Relaxed structures from a DFT study of Cr on Mo's site beside O on S's site in free-standing monolayer 2H-MoS2

They can include metastable forms and reference structures, such as a clean host or a free molecule. Learned potentials proposed many of the starting structures, and made any amorphous part.

A slab (CrMo35OS71, charge +2), relaxed in r2SCAN+rVV10:
108
Lattice="19.0338 0 0 -9.5169 16.4837 0 0 0 19" pbc="T T F"
S -7.912 15.56 7.847
S 6.338 1.849 7.947
S 9.498 1.837 7.944
S 12.657 1.836 7.937
S 3.177 1.873 7.926
S 15.83 1.855 7.927
S 11.081 4.595 7.949
S 14.259 4.602 7.945
S -4.751 10.057 7.944
S -6.331 12.8 7.909
S -3.153 12.803 7.931
S 9.489 12.806 7.914
S -4.733 15.566 7.905
S -1.576 15.563 7.936
S 4.758 15.575 7.949
S 0.007 1.764 8.006
S -1.598 4.526 7.978
S 1.607 4.541 7.977
S 4.754 4.59 7.986
S 7.914 4.595 7.966
S -3.166 7.307 7.966
S 0.01 7.283 7.99
S 3.179 7.309 8.002
S 6.337 7.334 7.991
S 9.499 7.339 7.969
S 12.677 7.338 7.952
S -1.57 10.047 7.963
S 1.604 10.052 7.987
S 4.774 10.074 8
S 7.92 10.079 7.986
S 11.086 10.074 7.953
S 0.018 12.804 7.957
S 3.195 12.816 7.983
S 6.378 12.824 7.968
S 1.587 15.563 7.953
S 7.952 15.6 7.983
Cr -9.406 16.373 9.35
Mo 3.177 0.005 9.441
Mo -7.931 13.748 9.438
Mo 6.348 0.001 9.485
Mo 9.513 0.002 9.501
Mo 12.684 0.011 9.508
Mo 15.831 0.056 9.514
Mo 1.592 2.715 9.499
Mo 4.759 2.744 9.525
Mo 17.389 2.683 9.516
Mo 7.922 2.752 9.51
Mo 11.079 2.755 9.499
Mo 14.23 2.77 9.494
Mo -0.001 5.431 9.537
Mo 6.342 5.498 9.543
Mo 9.506 5.504 9.519
Mo 12.671 5.508 9.506
Mo 15.855 5.473 9.524
Mo -1.584 8.217 9.528
Mo 1.589 8.218 9.549
Mo 14.274 8.235 9.512
Mo 7.928 8.25 9.543
Mo 11.095 8.25 9.516
Mo -6.344 10.987 9.491
Mo -3.167 10.978 9.5
Mo 0.007 10.977 9.524
Mo 3.184 10.988 9.546
Mo 9.517 11.005 9.524
Mo -4.753 13.734 9.467
Mo -1.581 13.73 9.496
Mo 1.594 13.737 9.518
Mo 4.788 13.768 9.524
Mo 7.968 13.766 9.48
Mo 3.169 5.475 9.562
Mo 4.762 8.241 9.558
Mo 6.358 11.009 9.556
O -0.471 1.206 10.747
S -7.937 15.593 10.945
S 3.145 1.8 11.04
S -6.353 12.839 11.019
S -3.179 12.822 11.043
S 9.534 12.883 11.036
S -4.768 15.567 11.019
S 6.348 1.814 11.064
S 9.505 1.831 11.062
S 12.651 1.845 11.057
S 15.762 1.889 11.065
S -1.59 4.5 11.071
S 1.567 4.5 11.084
S 4.767 4.562 11.1
S 7.933 4.574 11.083
S 11.091 4.583 11.065
S 14.242 4.593 11.066
S -3.179 7.311 11.077
S -0.007 7.284 11.09
S 3.17 7.315 11.112
S 6.35 7.327 11.108
S 9.522 7.33 11.085
S 12.682 7.333 11.07
S -4.759 10.077 11.057
S -1.59 10.063 11.072
S 1.584 10.067 11.094
S 4.765 10.085 11.109
S 7.947 10.086 11.097
S 11.115 10.088 11.065
S -0.001 12.821 11.068
S 3.189 12.839 11.081
S 6.4 12.898 11.063
S -1.592 15.564 11.05
S 1.581 15.575 11.064
S 4.773 15.598 11.075
S 8.185 16.254 11.153

A slab (CrMo35OS71, charge +2, net moment 2 μB), relaxed in r2SCAN+rVV10:
108
Lattice="19.0338 0 0 -9.5169 16.4837 0 0 0 19" pbc="T T F"
S -7.852 15.531 7.834
S 3.201 1.867 7.945
S -6.309 12.783 7.937
S -4.717 15.559 7.94
S 6.347 1.847 7.976
S 9.493 1.837 7.977
S 12.641 1.84 7.974
S 15.795 1.851 7.974
S -1.605 4.501 8.014
S 1.618 4.548 7.993
S 4.763 4.593 8.013
S 7.916 4.599 7.996
S 11.077 4.599 7.984
S 14.251 4.603 7.984
S -3.164 7.292 8.003
S 0.011 7.267 8.024
S 3.186 7.315 8.028
S 6.341 7.342 8.019
S 9.499 7.344 7.998
S 12.677 7.337 7.985
S -4.742 10.045 7.975
S -1.565 10.035 7.995
S 1.606 10.046 8.017
S 4.78 10.086 8.029
S 7.92 10.09 8.013
S 11.091 10.075 7.979
S -3.144 12.792 7.962
S 0.019 12.796 7.989
S 3.191 12.811 8.013
S 9.492 12.823 7.954
S 6.389 12.856 8.012
S -1.574 15.556 7.968
S 1.573 15.558 7.984
S 4.715 15.562 7.972
S 7.936 15.653 8.02
S 0.023 1.742 8.087
Cr -9.304 16.266 9.361
Mo 9.507 0 9.534
Mo 12.661 0.008 9.543
Mo 15.752 0.049 9.528
Mo 1.629 2.726 9.51
Mo 7.921 2.755 9.542
Mo 11.067 2.758 9.535
Mo 14.205 2.774 9.538
Mo 12.666 5.511 9.543
Mo 14.276 8.227 9.545
Mo 11.094 8.254 9.546
Mo -6.334 10.977 9.52
Mo -3.161 10.968 9.533
Mo 9.519 11.013 9.548
Mo -7.907 13.736 9.465
Mo -4.74 13.724 9.499
Mo -1.577 13.723 9.529
Mo 7.985 13.812 9.526
Mo -6.327 16.48 9.472
Mo -3.16 16.482 9.517
Mo 4.77 2.744 9.551
Mo 17.369 2.682 9.568
Mo -0.001 5.411 9.569
Mo 3.176 5.482 9.587
Mo 6.345 5.505 9.571
Mo 9.503 5.51 9.551
Mo 15.853 5.461 9.564
Mo -1.581 8.205 9.56
Mo 1.592 8.212 9.578
Mo 4.767 8.25 9.585
Mo 7.93 8.26 9.571
Mo 0.01 10.968 9.556
Mo 3.185 10.986 9.576
Mo 6.363 11.025 9.584
Mo 1.589 13.732 9.551
Mo 4.777 13.767 9.559
O 18.374 0.933 10.675
S -7.901 15.564 11
S -4.754 15.562 11.049
S 3.153 1.8 11.064
S 6.352 1.814 11.095
S 9.497 1.831 11.097
S 12.628 1.844 11.096
S 15.729 1.87 11.104
S -1.591 4.489 11.117
S 1.58 4.496 11.108
S 4.772 4.566 11.124
S 7.932 4.58 11.114
S 11.083 4.587 11.1
S 14.232 4.596 11.107
S -3.177 7.303 11.111
S -0.002 7.269 11.119
S 3.178 7.319 11.14
S 6.354 7.335 11.136
S 9.519 7.339 11.116
S 12.678 7.337 11.104
S -4.754 10.068 11.09
S -1.585 10.052 11.105
S 1.588 10.059 11.124
S 4.775 10.094 11.139
S 7.949 10.099 11.125
S 11.114 10.092 11.094
S -6.338 12.825 11.05
S -3.171 12.811 11.076
S -0.001 12.811 11.101
S 3.184 12.832 11.114
S 6.407 12.913 11.103
S 9.55 12.879 11.069
S -1.591 15.557 11.085
S 1.565 15.569 11.1
S 4.725 15.586 11.12
S 8.039 16.02 11.166

A slab (CrMo35OS71, charge +2, net moment 2 μB), relaxed in r2SCAN+rVV10:
108
Lattice="19.0338 0 0 -9.5169 16.4837 0 0 0 19" pbc="T T F"
S -6.325 12.805 7.747
S 6.313 12.773 7.748
S 9.521 12.782 7.734
S -7.917 15.539 7.705
S 7.902 15.51 7.705
S 9.535 1.845 7.832
S 15.86 1.848 7.838
S 3.165 1.876 7.789
S 6.349 1.852 7.817
S -1.582 4.574 7.801
S 1.607 4.559 7.817
S 4.758 4.578 7.835
S 7.931 4.574 7.825
S 11.102 4.567 7.826
S 14.258 4.561 7.811
S -3.179 7.347 7.768
S 0.009 7.313 7.8
S 3.174 7.3 7.813
S 6.339 7.302 7.806
S 9.511 7.303 7.798
S 12.68 7.31 7.787
S 4.746 10.04 7.783
S 7.924 10.038 7.769
S 11.105 10.049 7.762
S -4.757 10.076 7.761
S -1.579 10.081 7.77
S 1.585 10.06 7.786
S -3.161 12.832 7.77
S 0.006 12.831 7.786
S 3.156 12.807 7.777
S -4.75 15.587 7.778
S -1.573 15.588 7.801
S 1.597 15.589 7.816
S 4.737 15.562 7.791
S 12.727 1.864 7.853
S -0.051 1.777 8.077
Cr 9.516 16.271 9.155
Mo 3.147 0.013 9.304
Mo -3.189 5.53 9.334
Mo 7.928 8.23 9.349
Mo 11.101 8.236 9.339
Mo -4.767 8.256 9.327
Mo -1.59 8.253 9.33
Mo -3.172 10.996 9.322
Mo 0 10.992 9.335
Mo 3.169 10.978 9.339
Mo 6.342 10.962 9.324
Mo 9.517 10.973 9.309
Mo 12.685 10.986 9.314
Mo -7.92 13.721 9.281
Mo -4.762 13.739 9.316
Mo -1.585 13.743 9.341
Mo 1.591 13.736 9.348
Mo 4.756 13.707 9.324
Mo 7.914 13.694 9.276
Mo 6.376 16.428 9.331
Mo 6.344 0.009 9.353
Mo 9.525 0.006 9.374
Mo 12.711 0.003 9.376
Mo 4.757 2.746 9.385
Mo 7.936 2.749 9.384
Mo 1.609 2.774 9.371
Mo 11.116 2.753 9.399
Mo 14.319 2.783 9.42
Mo 17.343 2.8 9.424
Mo -0.005 5.49 9.373
Mo 3.167 5.49 9.398
Mo 6.347 5.491 9.383
Mo 9.518 5.492 9.376
Mo 12.687 5.5 9.372
Mo 1.588 8.239 9.355
Mo 4.756 8.229 9.36
S 9.521 12.814 10.841
S 8.025 15.541 10.783
S -8.007 15.612 10.788
S 3.13 1.815 10.903
S 6.347 1.82 10.93
S 9.522 1.828 10.943
S 12.724 1.834 10.942
S 1.557 4.561 10.936
S 4.764 4.577 10.942
S 7.936 4.58 10.94
S 11.105 4.593 10.942
S 14.286 4.626 10.933
S -1.634 4.686 10.901
S -0.008 7.347 10.905
S 3.168 7.338 10.928
S 6.348 7.332 10.924
S 9.52 7.336 10.913
S -3.186 7.365 10.887
S 12.689 7.351 10.902
S -4.764 10.089 10.878
S -1.592 10.084 10.886
S 1.581 10.079 10.9
S 4.759 10.071 10.898
S 7.937 10.073 10.885
S 11.101 10.079 10.878
S -6.356 12.826 10.861
S -3.182 12.824 10.882
S -0.002 12.82 10.897
S 3.176 12.806 10.896
S 6.355 12.797 10.866
S 4.779 15.519 10.892
S -4.79 15.57 10.871
S -1.593 15.562 10.912
S 1.597 15.559 10.921
S 15.973 1.626 11.083
O 17.553 1.982 11.295

A slab (CrMo35OS71, charge +2, net moment 4 μB), relaxed in r2SCAN+rVV10:
108
Lattice="19.0338 0 0 -9.5169 16.4837 0 0 0 19" pbc="T T F"
S 9.521 12.773 7.741
S -7.903 15.546 7.722
S 7.865 15.495 7.686
S 3.182 1.839 7.781
S 6.359 1.85 7.812
S 9.539 1.843 7.837
S -1.581 4.577 7.832
S 1.596 4.609 7.792
S 4.762 4.58 7.823
S 7.937 4.575 7.827
S 11.109 4.569 7.839
S 14.268 4.562 7.834
S -3.179 7.345 7.795
S 0.004 7.333 7.808
S 3.175 7.318 7.811
S 6.344 7.307 7.809
S 9.517 7.302 7.808
S 12.685 7.309 7.809
S 4.746 10.044 7.789
S 7.925 10.036 7.78
S 11.109 10.047 7.781
S -4.759 10.076 7.783
S -1.585 10.087 7.789
S 1.583 10.07 7.794
S -6.336 12.807 7.768
S -3.164 12.829 7.788
S 0.001 12.832 7.798
S 3.152 12.807 7.786
S 6.313 12.766 7.758
S -4.728 15.568 7.778
S -1.57 15.585 7.811
S 1.593 15.587 7.826
S 4.719 15.553 7.797
S 15.868 1.844 7.866
S 12.727 1.862 7.864
S -0.044 1.769 8.075
Cr 9.453 16.226 9.149
Mo 1.619 2.827 9.324
Mo -1.589 8.261 9.35
Mo -3.177 10.998 9.344
Mo 3.169 10.981 9.348
Mo 6.338 10.957 9.334
Mo 9.517 10.969 9.325
Mo 12.686 10.988 9.336
Mo -4.762 13.74 9.334
Mo 4.751 13.702 9.334
Mo 7.92 13.69 9.284
Mo 11.09 13.726 9.297
Mo 6.359 16.404 9.337
Mo -6.328 16.478 9.31
Mo 6.347 0.012 9.357
Mo 9.524 0.008 9.384
Mo 12.703 0.001 9.387
Mo 4.758 2.745 9.368
Mo 7.938 2.748 9.386
Mo 11.115 2.751 9.409
Mo 14.316 2.778 9.44
Mo -3.183 5.528 9.364
Mo 0.004 5.514 9.382
Mo 3.168 5.497 9.383
Mo 6.345 5.49 9.38
Mo 9.521 5.491 9.386
Mo 12.691 5.498 9.392
Mo 1.589 8.248 9.361
Mo 4.759 8.231 9.363
Mo 7.931 8.227 9.359
Mo 11.099 8.233 9.358
Mo -4.765 8.257 9.352
Mo 0 10.997 9.351
Mo -1.586 13.744 9.356
Mo 1.587 13.736 9.36
Mo 17.366 2.789 9.453
S 8.003 15.533 10.805
S -7.998 15.644 10.786
S 3.115 1.83 10.894
S 6.338 1.829 10.929
S 1.565 4.576 10.945
S 4.757 4.573 10.931
S 7.93 4.579 10.943
S -1.603 4.696 10.919
S 3.171 7.334 10.928
S 6.347 7.327 10.927
S 9.517 7.331 10.927
S 12.688 7.348 10.923
S -3.18 7.367 10.912
S -0.001 7.362 10.918
S -4.766 10.091 10.903
S -1.592 10.091 10.906
S 1.585 10.082 10.912
S 4.758 10.067 10.908
S 7.933 10.067 10.897
S 11.1 10.077 10.897
S -6.369 12.834 10.878
S -3.183 12.827 10.902
S -0.002 12.823 10.914
S 3.173 12.804 10.908
S 6.355 12.792 10.875
S 9.514 12.809 10.861
S 4.765 15.508 10.905
S -4.77 15.567 10.889
S -1.594 15.568 10.922
S 1.591 15.559 10.933
S 9.517 1.829 10.952
S 12.713 1.829 10.958
S 11.103 4.59 10.955
S 14.288 4.621 10.957
S 15.91 1.61 11.082
O 17.486 2.009 11.314

A slab (CrMo35OS71, charge +2, net moment 2 μB), relaxed in r2SCAN+rVV10:
108
Lattice="19.0338 0 0 -9.5169 16.4837 0 0 0 19" pbc="T T F"
S -0.003 1.78 7.844
S 3.169 1.843 7.984
S 6.343 1.834 8.03
S 9.515 1.836 8.041
S 12.69 1.836 8.03
S 15.863 1.84 7.982
S -1.595 4.562 7.983
S 1.594 4.559 7.984
S 4.765 4.579 8.022
S 7.933 4.582 8.042
S 11.1 4.58 8.042
S 14.264 4.58 8.021
S -3.178 7.319 8.024
S -0.002 7.327 8.006
S 3.177 7.32 8.025
S 6.349 7.325 8.039
S 9.515 7.329 8.046
S 12.684 7.328 8.039
S -4.766 10.072 8.037
S -1.588 10.074 8.028
S 1.588 10.071 8.028
S 4.762 10.072 8.038
S 7.936 10.076 8.039
S 11.099 10.074 8.039
S -6.342 12.823 8.026
S -3.171 12.817 8.03
S -0.002 12.822 8.033
S 3.171 12.819 8.029
S 6.342 12.82 8.025
S 9.515 12.834 8.024
S -7.976 15.593 8.038
S -4.754 15.566 8.011
S -1.584 15.572 8.032
S 1.584 15.569 8.031
S 4.751 15.566 8.012
S 7.978 15.595 8.039
Mo 3.16 0.012 9.545
Mo 15.871 0.01 9.545
Cr -0.001 0.118 9.491
Mo -1.514 2.696 9.484
Mo 1.51 2.692 9.486
Mo 0.002 5.468 9.536
Mo 6.335 0.002 9.581
Mo 9.519 -0.002 9.591
Mo 12.695 0.005 9.58
Mo 4.738 2.744 9.572
Mo 11.104 2.747 9.594
Mo 14.299 2.745 9.571
Mo 7.925 2.752 9.594
Mo 3.164 5.474 9.566
Mo 6.337 5.491 9.593
Mo 9.519 5.492 9.601
Mo 12.692 5.496 9.592
Mo 15.865 5.472 9.565
Mo -1.584 8.234 9.574
Mo 1.579 8.229 9.574
Mo 4.76 8.232 9.59
Mo 7.929 8.248 9.6
Mo 11.101 8.245 9.599
Mo 14.278 8.234 9.59
Mo -3.178 10.987 9.587
Mo 0.003 10.982 9.584
Mo 3.173 10.991 9.587
Mo 6.352 10.994 9.591
Mo 9.518 11.008 9.593
Mo 12.68 10.996 9.591
Mo -4.761 13.743 9.579
Mo -1.589 13.742 9.587
Mo 1.585 13.738 9.587
Mo 4.764 13.743 9.579
Mo -7.923 13.752 9.574
Mo 7.921 13.752 9.573
O -0.004 1.777 10.51
S -8.011 15.657 11.038
S 8.013 15.661 11.037
S 3.092 1.835 11.095
S 6.32 1.83 11.137
S 9.515 1.832 11.148
S 12.714 1.833 11.136
S 15.94 1.834 11.095
S -1.549 4.503 11.08
S 1.547 4.5 11.082
S 4.737 4.568 11.134
S 14.293 4.568 11.133
S -3.161 7.301 11.13
S -0.003 7.291 11.116
S 3.16 7.302 11.13
S -4.761 10.073 11.144
S -1.585 10.062 11.137
S 1.585 10.059 11.137
S 4.757 10.073 11.143
S -6.347 12.842 11.138
S -3.177 12.822 11.14
S -0.002 12.819 11.14
S 3.178 12.824 11.14
S 6.347 12.84 11.138
S 9.515 12.859 11.137
S -4.784 15.582 11.125
S -1.593 15.572 11.143
S 1.593 15.569 11.142
S 4.781 15.582 11.123
S 7.925 4.578 11.153
S 11.109 4.575 11.152
S 6.339 7.322 11.152
S 9.515 7.33 11.156
S 12.695 7.324 11.151
S 7.934 10.085 11.153
S 11.101 10.083 11.152

A slab (CrMo35OS71), relaxed in r2SCAN+rVV10:
108
Lattice="19.0338 0 0 -9.5169 16.4837 0 0 0 19" pbc="T T F"
S 0 1.771 7.852
S 3.165 1.843 7.978
S 6.339 1.836 8.022
S 9.516 1.835 8.031
S 12.694 1.836 8.019
S 15.869 1.843 7.975
S -1.59 4.555 7.98
S 1.591 4.555 7.981
S 4.762 4.579 8.016
S 7.931 4.58 8.035
S 11.102 4.58 8.034
S 14.271 4.58 8.014
S -3.174 7.317 8.02
S 0 7.323 8.004
S 3.174 7.316 8.021
S 6.346 7.326 8.034
S 9.517 7.327 8.039
S 12.687 7.327 8.033
S -4.764 10.073 8.03
S -1.589 10.071 8.024
S 1.588 10.07 8.024
S 4.764 10.072 8.03
S 7.932 10.074 8.032
S 11.102 10.075 8.032
S -6.354 12.83 8.018
S -3.176 12.82 8.024
S 0 12.82 8.025
S 3.175 12.82 8.023
S 6.355 12.83 8.016
S 9.517 12.823 8.01
S -7.995 15.602 8.019
S -4.764 15.567 8.002
S -1.589 15.571 8.025
S 1.588 15.571 8.024
S 4.764 15.567 8
S 7.996 15.602 8.018
Mo 3.149 0.014 9.535
Mo 15.885 0.014 9.533
Cr 0 0.098 9.472
Mo -1.51 2.689 9.484
Mo 1.509 2.688 9.486
Mo 0 5.466 9.536
Mo 6.329 0.003 9.572
Mo 9.517 0.002 9.581
Mo 12.704 0.003 9.57
Mo 4.735 2.748 9.565
Mo 7.924 2.746 9.586
Mo 11.11 2.746 9.585
Mo 14.299 2.748 9.562
Mo 3.162 5.469 9.564
Mo 6.339 5.491 9.586
Mo 9.517 5.494 9.593
Mo 12.694 5.491 9.585
Mo 15.872 5.469 9.562
Mo -4.755 8.236 9.584
Mo -1.584 8.228 9.571
Mo 1.584 8.228 9.571
Mo 4.755 8.236 9.584
Mo 7.93 8.244 9.592
Mo 11.104 8.244 9.592
Mo -6.351 11 9.583
Mo -3.175 10.988 9.581
Mo 0 10.985 9.578
Mo 3.175 10.988 9.58
Mo 6.351 11 9.583
Mo 9.517 11 9.584
Mo -4.77 13.746 9.571
Mo -1.59 13.738 9.579
Mo 1.59 13.738 9.578
Mo 4.77 13.746 9.568
Mo 7.947 13.761 9.56
Mo 11.086 13.761 9.562
O -0.001 1.772 10.52
S -8.034 15.674 11.033
S 8.033 15.674 11.032
S 3.091 1.831 11.091
S 6.317 1.831 11.13
S 9.517 1.83 11.139
S 12.717 1.831 11.128
S 15.942 1.831 11.089
S -1.548 4.497 11.085
S 1.547 4.497 11.086
S 4.738 4.566 11.13
S 7.924 4.575 11.145
S 11.11 4.575 11.144
S 14.296 4.566 11.128
S -3.16 7.3 11.127
S 0 7.289 11.114
S 3.159 7.3 11.128
S 6.338 7.324 11.144
S 9.517 7.328 11.148
S 12.696 7.323 11.143
S -4.761 10.075 11.137
S -1.586 10.062 11.131
S 1.586 10.062 11.13
S 4.76 10.076 11.137
S 7.931 10.085 11.142
S 11.102 10.085 11.143
S -3.182 12.827 11.131
S 0 12.82 11.132
S 3.183 12.827 11.129
S -6.363 12.852 11.128
S 6.362 12.852 11.127
S 9.516 12.851 11.129
S -4.796 15.583 11.116
S -1.597 15.572 11.131
S 1.598 15.572 11.13
S 4.796 15.584 11.113

A slab (CrMo35OS71, net moment 2 μB), relaxed in r2SCAN+rVV10:
108
Lattice="19.0338 0 0 -9.5169 16.4837 0 0 0 19" pbc="T T F"
S -0.011 1.766 7.848
S 3.165 1.838 7.983
S 6.341 1.835 8.026
S 9.512 1.836 8.037
S 12.682 1.838 8.03
S 15.854 1.85 7.998
S 1.589 4.546 7.984
S -1.597 4.578 7.975
S 4.76 4.577 8.021
S 7.927 4.582 8.039
S 11.095 4.583 8.039
S 14.261 4.587 8.018
S -3.177 7.325 8.019
S 0.004 7.325 8.004
S 3.175 7.314 8.022
S 6.345 7.327 8.037
S 9.513 7.33 8.041
S 12.682 7.33 8.035
S -4.757 10.069 8.029
S -1.583 10.07 8.024
S 1.591 10.069 8.025
S 4.764 10.073 8.033
S 7.932 10.079 8.036
S 11.101 10.076 8.034
S -6.334 12.814 8.019
S -3.162 12.814 8.024
S 0.005 12.817 8.028
S 3.173 12.816 8.029
S 6.356 12.836 8.024
S 9.519 12.831 8.014
S -7.921 15.563 7.996
S -4.736 15.56 8.004
S -1.579 15.567 8.028
S 1.58 15.569 8.03
S 4.736 15.56 8.002
S 7.984 15.632 8.053
Cr 0.134 0.03 9.487
Mo 3.181 0.003 9.539
Mo -1.536 2.736 9.491
Mo 1.501 2.68 9.487
Mo 0 5.469 9.535
Mo 6.345 0 9.576
Mo 9.515 0.001 9.588
Mo 12.689 0.002 9.58
Mo 15.815 0.015 9.551
Mo 4.734 2.744 9.569
Mo 7.92 2.749 9.591
Mo 11.101 2.75 9.592
Mo 14.286 2.757 9.573
Mo 3.158 5.468 9.566
Mo 6.336 5.493 9.59
Mo 9.511 5.498 9.597
Mo 12.688 5.498 9.589
Mo 15.863 5.482 9.562
Mo -4.756 8.238 9.585
Mo -1.582 8.23 9.571
Mo 1.586 8.228 9.572
Mo 4.754 8.236 9.587
Mo 7.928 8.247 9.595
Mo 11.1 8.248 9.594
Mo -6.342 10.991 9.584
Mo -3.168 10.984 9.582
Mo 0.004 10.982 9.581
Mo 3.175 10.985 9.584
Mo 6.349 11.002 9.587
Mo 9.52 11.006 9.585
Mo -7.923 13.746 9.562
Mo -4.751 13.736 9.572
Mo -1.582 13.734 9.583
Mo 1.588 13.735 9.584
Mo 4.764 13.745 9.577
Mo 7.948 13.767 9.567
O -0.038 1.756 10.485
S 8.028 15.691 11.018
S 3.09 1.825 11.092
S 6.317 1.83 11.134
S 9.511 1.832 11.146
S 12.703 1.835 11.136
S 15.924 1.839 11.091
S -1.556 4.527 11.089
S 1.543 4.49 11.085
S 4.734 4.565 11.132
S 7.92 4.578 11.149
S 11.103 4.581 11.149
S 14.288 4.58 11.133
S -3.161 7.308 11.128
S 0.002 7.291 11.114
S 3.159 7.298 11.13
S 6.337 7.325 11.147
S 12.692 7.329 11.145
S -4.754 10.072 11.14
S -1.581 10.059 11.133
S 1.587 10.059 11.134
S 4.761 10.075 11.141
S 7.932 10.089 11.144
S 11.103 10.087 11.144
S -6.343 12.835 11.128
S -3.171 12.819 11.135
S 0.003 12.814 11.138
S 3.179 12.82 11.136
S 6.364 12.854 11.131
S 9.523 12.858 11.131
S -7.955 15.628 11.065
S -4.768 15.574 11.12
S -1.59 15.567 11.139
S 1.588 15.568 11.14
S 4.762 15.571 11.135
S 9.513 7.332 11.152

A slab (CrMo35OS71, charge +1, net moment 1 μB), relaxed in r2SCAN+rVV10:
108
Lattice="19.0338 0 0 -9.5169 16.4837 0 0 0 19" pbc="T T F"
S -0.001 1.782 7.849
S 3.167 1.842 7.983
S 6.343 1.836 8.026
S 9.517 1.836 8.035
S 12.692 1.836 8.028
S 15.867 1.841 7.985
S -1.593 4.562 7.985
S 1.593 4.562 7.984
S 4.766 4.58 8.019
S 7.933 4.581 8.036
S 11.101 4.58 8.037
S 14.268 4.58 8.02
S -3.176 7.32 8.023
S 0 7.328 8.004
S 3.176 7.321 8.022
S 6.348 7.327 8.035
S 9.517 7.327 8.041
S 12.686 7.326 8.036
S -4.762 10.072 8.033
S -1.588 10.072 8.026
S 1.588 10.072 8.026
S 4.763 10.072 8.033
S 7.933 10.074 8.037
S 11.101 10.074 8.037
S -6.347 12.825 8.027
S -3.17 12.818 8.026
S 0 12.821 8.028
S 3.171 12.819 8.027
S 6.347 12.825 8.027
S 9.517 12.827 8.021
S -7.983 15.599 8.034
S -4.754 15.565 8.009
S -1.584 15.57 8.028
S 1.585 15.571 8.029
S 4.755 15.566 8.011
S 7.983 15.599 8.035
Mo 3.16 0.01 9.542
Mo 15.875 0.01 9.545
Cr 0 0.103 9.485
Mo -1.511 2.696 9.488
Mo 1.511 2.696 9.486
Mo 0 5.473 9.536
Mo 6.337 0.004 9.576
Mo 9.517 0.002 9.586
Mo 12.697 0.004 9.578
Mo 4.735 2.747 9.567
Mo 7.926 2.748 9.589
Mo 11.109 2.748 9.59
Mo 14.299 2.747 9.57
Mo 3.165 5.474 9.563
Mo 6.341 5.492 9.587
Mo 9.517 5.495 9.596
Mo 12.693 5.492 9.589
Mo 15.869 5.474 9.565
Mo -4.756 8.237 9.587
Mo -1.584 8.231 9.573
Mo 1.584 8.23 9.572
Mo 4.756 8.237 9.586
Mo 7.93 8.244 9.595
Mo 11.104 8.244 9.595
Mo -3.173 10.988 9.584
Mo 0 10.986 9.581
Mo 3.173 10.988 9.584
Mo 6.35 10.995 9.588
Mo 9.517 11.003 9.589
Mo 12.684 10.995 9.587
Mo -4.762 13.743 9.575
Mo -1.588 13.737 9.583
Mo 1.588 13.737 9.583
Mo 4.763 13.743 9.576
Mo -7.936 13.758 9.569
Mo 7.936 13.758 9.57
O 0 1.774 10.505
S -8.016 15.664 11.035
S 8.018 15.664 11.035
S 3.094 1.832 11.092
S 6.32 1.833 11.131
S 9.517 1.832 11.144
S 12.713 1.833 11.133
S 15.94 1.833 11.094
S -1.549 4.506 11.081
S 1.55 4.505 11.08
S 4.74 4.569 11.129
S 7.925 4.577 11.147
S 11.109 4.577 11.148
S 14.294 4.569 11.131
S -3.16 7.304 11.129
S 0 7.294 11.116
S 3.16 7.303 11.128
S 6.339 7.323 11.146
S 12.695 7.324 11.147
S -4.758 10.073 11.14
S -1.585 10.062 11.133
S 1.585 10.062 11.133
S 4.758 10.073 11.14
S 7.932 10.082 11.146
S 11.102 10.082 11.146
S -6.353 12.844 11.13
S -3.176 12.824 11.136
S 0 12.819 11.137
S 3.176 12.823 11.136
S 6.354 12.844 11.13
S 9.517 12.851 11.134
S -4.783 15.581 11.119
S -1.593 15.571 11.137
S 1.593 15.571 11.137
S 4.783 15.581 11.121
S 9.517 7.328 11.151
